Relaxed structures: ScZrGe4

Films of ScZrGe4 with (010) faces were cut to different thicknesses. Each has the bulk's composition, and bare surfaces. Indices refer to the conventional cell of the ordered crystal (Amm2). The in-plane lattice was held at the bulk's, and all atoms relaxed.

ScZrGe4 (Amm2), relaxed in PBEsol (GPAW):
{"group": "Amm2", "cell": {"a": 3.769, "b": 3.81, "c": 14.796}, "sites": [["Ge", "2a", 0, 0, 0.3546], ["Ge", "2a", 0, 0, 0.662], ["Ge", "2b", 0.5, 0, 0.543], ["Ge", "2b", 0.5, 0, 0.8546], ["Sc", "2a", 0, 0, 0.0017], ["Zr", "2b", 0.5, 0, 0.2081]]}

The (010) surface of ScZrGe4 (Amm2), 3.8 Å film, relaxed in r2SCAN (VASP):
12
Lattice="15.2371 0 0 0 3.7686 0 0 0 14.9049" pbc="T T F"
Ge 13.012 0 4.722
Ge 14.526 1.884 5.027
Zr 11.861 1.884 6.301
Ge 9.197 1.884 6.573
Sc 0.043 0 6.797
Ge 2.803 0 7.122
Ge 10.421 0 7.782
Sc 7.661 0 8.108
Ge 1.579 1.884 8.332
Zr 4.243 1.884 8.604
Ge 6.907 1.884 9.878
Ge 5.393 0 10.183

The (010) surface of ScZrGe4 (Amm2), 3.8 Å film, relaxed in PBEsol (GPAW):
12
Lattice="14.7949 0 0 0 3.7688 0 0 0 14.9049" pbc="T T F"
Ge 12.863 0 4.944
Ge 14.408 1.884 5.446
Ge 8.862 1.884 6.237
Zr 11.565 1.884 6.325
Ge 2.528 0 7.352
Sc 14.518 0 7.366
Sc 7.12 0 7.539
Ge 9.926 0 7.553
Zr 4.167 1.884 8.58
Ge 1.464 1.884 8.668
Ge 7.011 1.884 9.459
Ge 5.465 0 9.961

The (010) surface of ScZrGe4 (Amm2), 5.7 Å film, relaxed in r2SCAN (VASP):
18
Lattice="15.2371 0 0 0 3.7686 0 0 0 16.8099" pbc="T T F"
Sc 7.49 0 6.431
Ge 2.497 0 6.519
Ge 9.637 1.884 6.545
Ge 12.835 0 6.594
Zr 4.564 1.884 6.562
Ge 14.377 1.884 6.559
Sc 0.231 0 8.405
Ge 5.167 0 8.405
Ge 9.628 0 8.405
Ge 2.426 1.884 8.405
Ge 7.029 1.884 8.405
Zr 11.807 1.884 8.405
Ge 12.835 0 10.216
Zr 4.564 1.884 10.248
Ge 2.497 0 10.291
Ge 9.637 1.884 10.264
Ge 14.377 1.884 10.251
Sc 7.49 0 10.379

The (010) surface of ScZrGe4 (Amm2), 5.7 Å film, relaxed in PBEsol (GPAW):
18
Lattice="14.7949 0 0 0 3.7688 0 0 0 16.8099" pbc="T T F"
Ge 12.265 0 6.341
Ge 2.373 0 6.521
Sc 7.333 0 6.457
Ge 9.504 1.884 6.534
Ge 13.916 1.884 6.533
Zr 4.444 1.884 6.579
Sc 0.066 0 8.405
Ge 4.984 0 8.405
Ge 9.504 0 8.405
Ge 2.255 1.884 8.405
Ge 6.893 1.884 8.405
Zr 11.677 1.884 8.405
Zr 4.444 1.884 10.231
Ge 2.373 0 10.289
Ge 9.504 1.884 10.276
Ge 13.916 1.884 10.277
Sc 7.333 0 10.353
Ge 12.265 0 10.469

The (010) surface of ScZrGe4 (Amm2), 7.6 Å film, relaxed in r2SCAN (VASP):
24
Lattice="15.2371 0 0 0 3.7686 0 0 0 18.7148" pbc="T T F"
Ge 14.386 1.884 6.104
Ge 12.858 0 6.286
Ge 2.533 0 6.527
Ge 9.614 1.884 6.606
Sc 7.483 0 6.698
Zr 4.578 1.884 6.768
Sc 0.058 0 8.136
Zr 11.977 1.884 8.182
Ge 2.295 1.884 8.279
Ge 9.744 0 8.356
Ge 5.184 0 8.662
Ge 6.936 1.884 8.651
Ge 12.803 0 10.053
Ge 14.554 1.884 10.064
Ge 2.125 0 10.359
Ge 9.914 1.884 10.436
Zr 4.359 1.884 10.533
Sc 7.677 0 10.579
Zr 12.197 1.884 11.946
Sc 15.101 0 12.017
Ge 1.996 1.884 12.109
Ge 10.151 0 12.188
Ge 5.24 0 12.429
Ge 6.767 1.884 12.611

The (010) surface of ScZrGe4 (Amm2), 7.6 Å film, relaxed in PBEsol (GPAW):
24
Lattice="14.7949 0 0 0 3.7688 0 0 0 18.7148" pbc="T T F"
Ge 12.128 0 6.279
Ge 13.788 1.884 6.315
Ge 2.364 0 6.48
Sc 7.421 0 6.591
Zr 4.423 1.884 6.619
Ge 9.584 1.884 6.558
Sc 14.734 0 8.212
Ge 2.168 1.884 8.249
Ge 5.064 0 8.422
Ge 9.589 0 8.387
Ge 6.882 1.884 8.482
Zr 11.754 1.884 8.454
Ge 14.28 1.884 10.233
Ge 2.192 0 10.328
Ge 12.461 0 10.293
Zr 4.357 1.884 10.261
Sc 7.337 0 10.502
Ge 9.566 1.884 10.466
Sc 0.023 0 12.123
Zr 11.82 1.884 12.096
Ge 9.761 0 12.235
Ge 2.186 1.884 12.157
Ge 4.73 0 12.435
Ge 6.391 1.884 12.4
